Relaxed structures: P41212 SiO2(001) on R-3m MgCN2(01-12)

2 cells of SiO2(001) on 3 of MgCN2(01-12), with [100] along [01-1-1]; the film is strained by +2.2% and −1.8% in the plane and −0.5% along its normal. The learned potential PET-MAD placed the film on the substrate, for up to three pairs of terminations. DFT then relaxed up to 6 Å on each side of the interface, with the rest of the substrate held and the rest of the film rigid, and the same atoms of each slab alone.

The interface (21 C, 21 Mg, 42 N, 44 O and 22 Si atoms), relaxed in r2SCAN+rVV10:
150
Lattice="0 5.0642 0 -9.7286 0 0 0 0 50.4" pbc="T T F"
N -8.109 2.479 6.862
N -4.866 2.479 6.862
N -1.623 2.479 6.862
C -8.107 1.314 7.188
C -4.864 1.314 7.188
C -1.621 1.314 7.188
Mg -6.487 3.781 7.302
Mg -3.244 3.781 7.302
Mg -0.001 3.781 7.302
N -8.108 0.133 7.556
N -4.865 0.133 7.556
N -1.622 0.133 7.556
N -6.487 3.556 9.434
N -3.244 3.556 9.434
N -0.001 3.556 9.434
C -6.487 2.411 9.848
C -3.244 2.411 9.848
C -0.001 2.411 9.848
Mg -8.108 4.945 9.797
Mg -4.866 4.945 9.797
Mg -1.623 4.945 9.797
N -6.486 1.263 10.26
N -3.244 1.263 10.26
N -0.001 1.263 10.26
N -8.107 4.582 11.979
N -4.864 4.582 11.979
N -1.621 4.582 11.979
Mg -6.486 0.911 12.432
Mg -3.243 0.911 12.432
Mg 0 0.911 12.432
C -8.107 3.443 12.432
C -4.864 3.443 12.432
C -1.621 3.443 12.432
N -8.107 2.304 12.885
N -4.864 2.304 12.885
N -1.621 2.304 12.885
N -6.486 0.556 14.589
N -3.243 0.556 14.589
N 0 0.556 14.589
Mg -8.107 1.949 15.042
Mg -4.864 1.949 15.042
Mg -1.621 1.949 15.042
C -6.486 4.481 15.042
C -3.243 4.481 15.042
C 0 4.481 15.042
N -6.486 3.343 15.495
N -3.243 3.343 15.495
N 0 3.343 15.495
N -8.107 1.594 17.198
N -4.864 1.594 17.198
N -1.621 1.594 17.198
C -8.107 0.456 17.651
C -4.864 0.456 17.651
C -1.621 0.456 17.651
Mg -6.486 2.988 17.651
Mg -3.243 2.988 17.651
Mg 0 2.988 17.651
N -8.107 4.381 18.104
N -4.864 4.381 18.104
N -1.621 4.381 18.104
N -9.686 2.628 19.835
N -3.247 2.654 19.83
N -6.523 2.617 19.873
Mg -8.111 4.048 20.13
C -9.65 1.49 20.285
C -6.555 1.478 20.319
C -3.254 1.507 20.274
Mg -1.638 4.046 20.307
Mg -4.847 4.029 20.357
N -9.62 0.35 20.73
N -3.26 0.369 20.709
N -6.582 0.335 20.763
N -1.452 3.784 22.373
N -4.985 3.794 22.489
C -1.556 2.637 22.815
Mg -6.4 0.211 22.941
Mg -0.137 0.206 22.922
C -4.926 2.641 22.933
Mg -3.258 0.102 23.076
N -8.129 1.641 23.104
N -1.645 1.506 23.229
N -4.886 1.5 23.332
C -8.081 2.767 23.469
N -8.032 3.988 23.841
O -3.02 4.295 24.735
O -0.398 4.324 25.41
Si -8.527 4.23 25.544
Si -2.01 4.025 25.879
O -7.778 0.511 26.024
O -2.025 2.487 26.424
O -7.936 3.045 26.431
Si -7.905 1.63 27.202
O -2.252 4.996 27.163
Si -2.657 1.453 27.485
O -4.253 1.629 27.679
O -9.329 1.378 27.903
O -6.74 1.615 28.307
Si -5.249 1.84 28.935
O -2.013 1.752 28.951
Si -0.435 1.855 29.205
O -0.102 3.412 29.486
O -5.09 3.323 29.554
O -4.969 0.787 30.138
O -0.018 0.883 30.413
Si -9.545 4.377 30.732
Si -4.681 4.377 30.732
O -8.004 4.175 31.155
O -3.139 4.175 31.155
O -5.573 4.063 32.04
O -0.709 4.063 32.04
Si -7.114 3.857 32.464
Si -2.25 3.857 32.464
O -7.338 2.327 32.929
O -2.474 2.327 32.929
O -7.478 4.858 33.676
O -2.613 4.858 33.676
Si -7.694 1.324 34.143
Si -2.83 1.324 34.143
O -9.236 1.524 34.567
O -4.372 1.524 34.567
O -6.802 1.636 35.451
O -1.938 1.636 35.451
Si -5.261 1.844 35.875
Si -0.397 1.844 35.875
O -5.04 3.374 36.34
O -0.175 3.374 36.34
O -4.896 0.843 37.087
O -0.032 0.843 37.087
Si -9.545 4.377 37.553
Si -4.681 4.377 37.553
O -8.004 4.175 37.976
O -3.139 4.175 37.976
O -5.57 4.078 38.869
O -0.705 4.078 38.869
Si -7.116 3.897 39.294
Si -2.251 3.897 39.294
O -7.351 2.396 39.823
O -2.487 2.396 39.823
O -7.484 4.927 40.476
O -2.62 4.927 40.476
Si -7.71 1.371 41.006
Si -2.846 1.371 41.006
O -9.25 1.601 41.441
O -4.386 1.601 41.441
O -6.773 1.559 42.314
O -1.909 1.559 42.314
Si -5.319 0.933 42.579
Si -0.454 0.933 42.579
O -4.91 4.897 43.526
O -0.045 4.897 43.526

The strained slab of P41212 SiO2(001) alone (44 O and 22 Si atoms), relaxed in r2SCAN+rVV10:
66
Lattice="0 5.0642 0 -9.7286 0 0 0 0 33.6" pbc="T T F"
O -7.302 4.37 7.203
Si -6.896 3.961 8.603
O -5.124 4.04 8.794
O -2.809 2.541 9.069
Si -3.637 3.887 9.064
O -7.124 2.44 9.192
O -2.679 5.061 9.503
O -7.302 4.915 9.902
Si -7.616 1.377 10.262
Si -2.918 1.419 10.253
O -9.196 1.556 10.636
O -4.429 1.474 10.776
O -1.905 1.657 11.452
O -6.877 1.678 11.711
Si -0.351 1.843 11.937
Si -5.338 1.847 12.075
O -5.005 3.389 12.446
O -0.196 3.352 12.484
O -0.073 0.819 13.159
O -4.902 0.86 13.273
Si -9.547 4.377 13.678
Si -4.682 4.377 13.678
O -8.005 4.175 14.102
O -3.141 4.175 14.102
O -5.575 4.063 14.986
O -0.71 4.063 14.986
Si -7.116 3.857 15.41
Si -2.252 3.857 15.41
O -7.34 2.328 15.876
O -2.476 2.328 15.876
O -7.479 4.858 16.622
O -2.615 4.858 16.622
Si -7.696 1.324 17.089
Si -2.832 1.324 17.089
O -9.238 1.525 17.513
O -4.373 1.525 17.513
O -6.804 1.636 18.398
O -1.94 1.636 18.398
Si -5.263 1.845 18.821
Si -0.398 1.845 18.821
O -5.042 3.374 19.286
O -0.177 3.374 19.286
O -4.898 0.844 20.033
O -0.034 0.844 20.033
Si -9.547 4.377 20.499
Si -4.682 4.377 20.499
O -8.005 4.175 20.922
O -3.141 4.175 20.922
O -5.572 4.078 21.816
O -0.707 4.078 21.816
Si -7.117 3.898 22.24
Si -2.253 3.898 22.24
O -7.353 2.396 22.769
O -2.489 2.396 22.769
O -7.486 4.927 23.422
O -2.622 4.927 23.422
Si -7.712 1.372 23.952
Si -2.848 1.372 23.952
O -9.252 1.601 24.387
O -4.388 1.601 24.387
O -6.775 1.559 25.26
O -1.911 1.559 25.26
Si -5.32 0.933 25.525
Si -0.456 0.933 25.525
O -4.912 4.897 26.472
O -0.047 4.897 26.472

The interface (21 C, 21 Mg, 42 N, 44 O and 22 Si atoms), relaxed in r2SCAN+rVV10:
150
Lattice="0 5.0642 0 -9.7286 0 0 0 0 50.4" pbc="T T F"
N -8.109 2.479 7.022
N -4.866 2.479 7.022
N -1.623 2.479 7.022
C -8.107 1.314 7.348
C -4.864 1.314 7.348
C -1.621 1.314 7.348
Mg -6.487 3.781 7.461
Mg -3.244 3.781 7.461
Mg -0.001 3.781 7.461
N -8.108 0.133 7.715
N -4.865 0.133 7.715
N -1.622 0.133 7.715
N -6.487 3.556 9.594
N -3.244 3.556 9.594
N -0.001 3.556 9.594
C -6.487 2.411 10.007
C -3.244 2.411 10.007
C -0.001 2.411 10.007
Mg -8.108 4.945 9.956
Mg -4.866 4.945 9.956
Mg -1.623 4.945 9.956
N -6.486 1.263 10.419
N -3.244 1.263 10.419
N -0.001 1.263 10.419
N -8.107 4.582 12.139
N -4.864 4.582 12.139
N -1.621 4.582 12.139
Mg -6.486 0.911 12.592
Mg -3.243 0.911 12.592
Mg 0 0.911 12.592
C -8.107 3.443 12.592
C -4.864 3.443 12.592
C -1.621 3.443 12.592
N -8.107 2.304 13.045
N -4.864 2.304 13.045
N -1.621 2.304 13.045
N -6.486 0.556 14.748
N -3.243 0.556 14.748
N 0 0.556 14.748
Mg -8.107 1.949 15.201
Mg -4.864 1.949 15.201
Mg -1.621 1.949 15.201
C -6.486 4.481 15.201
C -3.243 4.481 15.201
C 0 4.481 15.201
N -6.486 3.343 15.654
N -3.243 3.343 15.654
N 0 3.343 15.654
N -8.107 1.594 17.357
N -4.864 1.594 17.357
N -1.621 1.594 17.357
C -8.107 0.456 17.811
C -4.864 0.456 17.811
C -1.621 0.456 17.811
Mg -6.486 2.988 17.811
Mg -3.243 2.988 17.811
Mg 0 2.988 17.811
N -8.107 4.381 18.264
N -4.864 4.381 18.264
N -1.621 4.381 18.264
N -6.484 2.645 20.003
N -3.209 2.623 20.034
N -0.052 2.641 19.965
Mg -1.623 4.055 20.289
C -6.48 1.5 20.445
C -0.099 1.509 20.428
C -3.172 1.488 20.491
Mg -8.116 4.045 20.461
Mg -4.874 4.029 20.526
N -3.141 0.349 20.944
N -6.476 0.358 20.878
N -0.139 0.375 20.885
N -8.409 3.755 22.493
N -4.704 3.808 22.66
C -8.237 2.626 22.95
Mg -9.631 0.234 23.075
Mg -3.313 0.247 23.135
C -4.789 2.657 23.105
Mg -6.465 0.129 23.177
N -1.618 1.73 23.349
N -8.092 1.496 23.356
N -4.848 1.515 23.499
C -1.627 2.843 23.759
N -1.642 4.061 24.152
O -6.833 4.164 24.722
O -9.314 4.578 25.788
Si -1.177 4.35 25.872
Si -7.614 4.637 25.976
O -7.208 1.11 26.338
O -1.977 0.598 26.362
O -1.748 3.119 26.732
O -7.275 3.69 27.262
Si -2.304 1.772 27.445
Si -7.377 2.116 27.572
O -3.875 1.796 27.826
O -8.904 1.877 28.046
O -6.337 1.739 28.754
O -1.577 1.576 28.873
Si -4.795 1.509 29.158
Si -0.03 1.479 29.327
O -4.58 0.001 29.704
O -9.482 5 29.699
O -4.436 2.525 30.367
O -9.4 2.477 30.538
Si -9.108 4.026 30.914
Si -4.244 4.026 30.914
O -7.567 4.228 31.337
O -2.703 4.228 31.337
O -5.136 4.34 32.221
O -0.272 4.34 32.221
Si -6.678 4.546 32.645
Si -1.813 4.546 32.645
O -6.902 1.012 33.111
O -2.037 1.012 33.111
O -7.041 3.545 33.858
O -2.177 3.545 33.858
Si -7.258 2.015 34.325
Si -2.393 2.015 34.325
O -8.799 1.814 34.749
O -3.935 1.814 34.749
O -6.366 1.703 35.633
O -1.502 1.703 35.633
Si -9.689 1.494 36.056
Si -4.824 1.494 36.056
O -9.468 5.029 36.522
O -4.603 5.029 36.522
O -9.324 2.496 37.269
O -4.459 2.496 37.269
Si -9.108 4.026 37.735
Si -4.244 4.026 37.735
O -7.567 4.228 38.158
O -2.703 4.228 38.158
O -5.13 4.343 39.05
O -0.265 4.343 39.05
Si -6.678 4.526 39.469
Si -1.813 4.526 39.469
O -6.907 0.986 39.951
O -2.042 0.986 39.951
O -7.026 3.518 40.679
O -2.162 3.518 40.679
Si -7.256 2.002 41.162
Si -2.392 2.002 41.162
O -8.808 1.843 41.583
O -3.944 1.843 41.583
O -6.338 1.623 42.442
O -1.474 1.623 42.442
Si -4.869 0.999 42.59
Si -0.005 0.999 42.59
O -9.329 4.831 43.366
O -4.465 4.831 43.366

The strained slab of P41212 SiO2(001) alone (44 O and 22 Si atoms), relaxed in r2SCAN+rVV10:
66
Lattice="0 5.0642 0 -9.7286 0 0 0 0 33.6" pbc="T T F"
O -7.555 4.005 7.288
Si -7.636 4.424 8.739
O -9.353 4.429 9.24
O -7.159 0.835 9.289
O -1.905 0.872 9.434
Si -1.115 4.571 9.488
O -2.083 3.403 9.905
O -7.063 3.443 9.954
Si -7.346 1.943 10.407
Si -2.405 1.948 10.558
O -3.954 1.821 10.889
O -8.899 1.862 10.955
O -6.429 1.645 11.736
O -1.564 1.723 11.909
Si -4.903 1.511 12.186
Si -9.717 1.522 12.278
O -4.602 0.012 12.704
O -9.536 5.028 12.686
O -4.529 2.542 13.383
O -9.356 2.499 13.502
Si -9.139 4.046 13.906
Si -4.275 4.046 13.906
O -7.598 4.249 14.329
O -2.733 4.249 14.329
O -5.167 4.361 15.213
O -0.303 4.361 15.213
Si -6.708 4.567 15.637
Si -1.844 4.567 15.637
O -6.932 1.032 16.103
O -2.068 1.032 16.103
O -7.072 3.565 16.849
O -2.207 3.565 16.849
Si -7.288 2.036 17.316
Si -2.424 2.036 17.316
O -8.83 1.835 17.74
O -3.966 1.835 17.74
O -6.396 1.723 18.625
O -1.532 1.723 18.625
Si -9.719 1.515 19.048
Si -4.855 1.515 19.048
O -9.498 5.049 19.513
O -4.634 5.049 19.513
O -9.354 2.516 20.26
O -4.49 2.516 20.26
Si -9.139 4.046 20.726
Si -4.275 4.046 20.726
O -7.598 4.249 21.15
O -2.733 4.249 21.15
O -5.16 4.363 22.042
O -0.296 4.363 22.042
Si -6.708 4.547 22.461
Si -1.844 4.547 22.461
O -6.937 1.007 22.942
O -2.073 1.007 22.942
O -7.057 3.539 23.67
O -2.192 3.539 23.67
Si -7.287 2.023 24.154
Si -2.422 2.023 24.154
O -8.839 1.864 24.575
O -3.975 1.864 24.575
O -6.368 1.643 25.434
O -1.504 1.643 25.434
Si -4.9 1.02 25.581
Si -0.035 1.02 25.581
O -9.36 4.852 26.358
O -4.496 4.852 26.358
